Relaxed structures from a DFT study of interstitial N in GaN (P63mc)

They can include metastable forms, forms that only their symmetry keeps from distorting, and reference structures, such as a clean host or a free molecule. Many lattices were held, and may come from another functional. Learned potentials proposed many of the starting structures, and made any amorphous part.

A supercell with the defect (78 Ga and 79 N atoms, charge +2, net moment 1 μB), relaxed in HSE06:
157
Lattice="11.1438 -2.7574 5.1846 -1.592 -8.2721 10.3692 6.3679 -5.5148 -10.3692" pbc="T T T"
N 7.967 -6.438 -8.416
Ga 6.416 -7.422 -7.779
Ga 5.16 -4.798 -7.665
N 12.711 -7.364 -5.863
N 6.364 -7.354 -5.831
N 9.546 -7.356 -5.83
N 4.789 -4.596 -5.823
Ga 6.373 -9.196 -5.183
Ga 4.773 -6.456 -5.159
Ga 7.955 -6.435 -5.19
Ga 11.124 -6.43 -5.201
N 14.71 -6.726 -3.6
N 6.367 -9.19 -3.232
N 9.544 -9.191 -3.23
N 12.719 -9.188 -3.23
N 15.954 -9.239 -3.241
N 4.764 -6.431 -3.224
N 7.915 -6.426 -3.241
N 11.046 -6.421 -3.242
N 3.182 -3.679 -3.249
N 6.362 -3.669 -3.219
Ga 4.782 -10.109 -2.598
Ga 7.952 -10.115 -2.593
Ga 11.112 -10.149 -2.594
Ga 14.322 -10.102 -2.58
Ga 6.346 -7.357 -2.586
Ga 9.459 -7.357 -2.591
Ga 4.77 -4.593 -2.59
Ga 7.948 -4.595 -2.592
Ga 12.381 -7.496 -2.459
N 6.386 -12.871 -0.639
N 4.773 -10.117 -0.637
N 7.958 -10.109 -0.639
N 11.141 -10.107 -0.642
N 14.325 -10.099 -0.636
N 3.183 -7.365 -0.629
N 6.362 -7.358 -0.637
N 9.543 -7.351 -0.64
N 12.705 -7.364 -0.594
N 4.772 -4.601 -0.644
N 7.956 -4.604 -0.645
N 11.148 -4.599 -0.637
N 3.186 -1.847 -0.643
Ga 4.805 -11.951 -0.025
Ga 7.973 -11.944 -0.005
Ga 11.14 -11.947 -0.009
Ga 14.337 -11.946 -0.012
Ga 3.191 -9.197 -0.003
Ga 6.369 -9.192 0.002
Ga 9.545 -9.19 0.003
Ga 12.73 -9.219 0.036
Ga 4.776 -6.436 -0.002
Ga 7.947 -6.437 0.006
Ga 11.107 -6.419 0.042
Ga 14.322 -6.428 -0.004
Ga 3.185 -3.682 -0.001
Ga 6.365 -3.689 -0.014
Ga 9.543 -3.687 -0.019
Ga 1.601 -0.925 -0.007
N 9.54 -14.7 1.94
N 4.858 -11.947 1.942
N 7.999 -11.938 1.949
N 11.144 -11.935 1.944
N 14.346 -11.937 1.941
N 6.368 -3.696 1.939
N 9.558 -3.707 1.93
N 3.185 -9.194 1.962
N 6.363 -9.194 1.957
N 9.55 -9.185 1.954
N 12.733 -9.198 1.971
N 1.596 -6.444 1.954
N 4.787 -6.432 1.951
N 7.958 -6.436 1.957
N 11.141 -6.438 1.973
N 3.188 -3.684 1.953
Ga 12.745 -12.815 2.529
Ga 6.324 -1.868 2.519
Ga 6.462 -12.875 2.593
Ga 9.572 -12.867 2.588
Ga 4.789 -10.108 2.612
Ga 7.964 -10.103 2.594
Ga 11.133 -10.101 2.599
Ga 14.326 -10.108 2.605
Ga 6.373 -7.355 2.595
Ga 9.544 -7.354 2.601
Ga 12.737 -7.357 2.594
Ga 3.209 -7.32 2.594
Ga 1.604 -4.608 2.593
Ga 4.777 -4.6 2.591
Ga 7.96 -4.602 2.586
Ga 11.147 -4.606 2.604
Ga 3.187 -1.851 2.586
N 14.399 -15.663 4.452
N 6.371 -12.866 4.545
N 9.555 -12.869 4.548
N 12.738 -12.856 4.517
N 7.958 -10.11 4.547
N 3.189 -7.353 4.546
N 6.37 -7.351 4.548
N 12.742 -7.361 4.543
N 1.594 -4.597 4.544
N 4.778 -4.593 4.548
N 7.961 -4.586 4.549
Ga 12.769 -14.738 4.642
N 1.592 -10.072 4.613
N 4.776 -10.108 4.557
N 11.141 -10.112 4.551
N 9.548 -7.351 4.551
N 11.153 -4.606 4.551
Ga 4.8 -11.93 5.217
Ga 7.963 -11.941 5.189
Ga 11.137 -11.944 5.174
Ga 3.214 -9.171 5.231
Ga 6.376 -9.184 5.191
Ga 9.545 -9.187 5.181
Ga 12.737 -9.194 5.182
Ga 1.596 -6.431 5.185
Ga 4.782 -6.432 5.183
Ga 7.959 -6.431 5.185
Ga 11.151 -6.448 5.175
Ga 3.182 -3.679 5.182
Ga 6.367 -3.68 5.175
Ga 9.565 -3.694 5.161
N 7.947 -11.941 7.142
N 11.104 -11.904 7.135
N 6.363 -9.186 7.144
N 9.526 -9.171 7.135
N 11.155 -6.466 7.129
N 1.599 -6.435 7.135
N 4.775 -6.446 7.136
N 7.952 -6.412 7.141
N 3.188 -9.192 7.163
N 12.299 -14.464 7.438
Ga 9.522 -12.855 7.788
Ga 1.591 -10.115 7.777
Ga 4.781 -10.105 7.795
Ga 7.947 -10.103 7.782
Ga 11.11 -10.048 7.773
Ga 3.182 -7.354 7.782
Ga 6.369 -7.352 7.781
Ga 0.017 -7.35 7.779
Ga 9.541 -7.338 7.77
Ga 12.706 -12.519 7.932
N 4.781 -10.111 9.749
N 7.961 -10.109 9.742
N 11.147 -10.108 9.722
N 3.188 -7.352 9.728
N 6.371 -7.351 9.741
N 9.556 -7.343 9.719
Ga 9.562 -9.177 10.349
Ga 11.112 -11.926 10.412
Ga 3.177 -9.189 10.354
Ga 6.369 -9.189 10.372
N 11.138 -11.947 12.344
N 9.583 -9.181 12.297
N 6.376 -9.194 12.367
Ga 8.027 -10.147 12.86
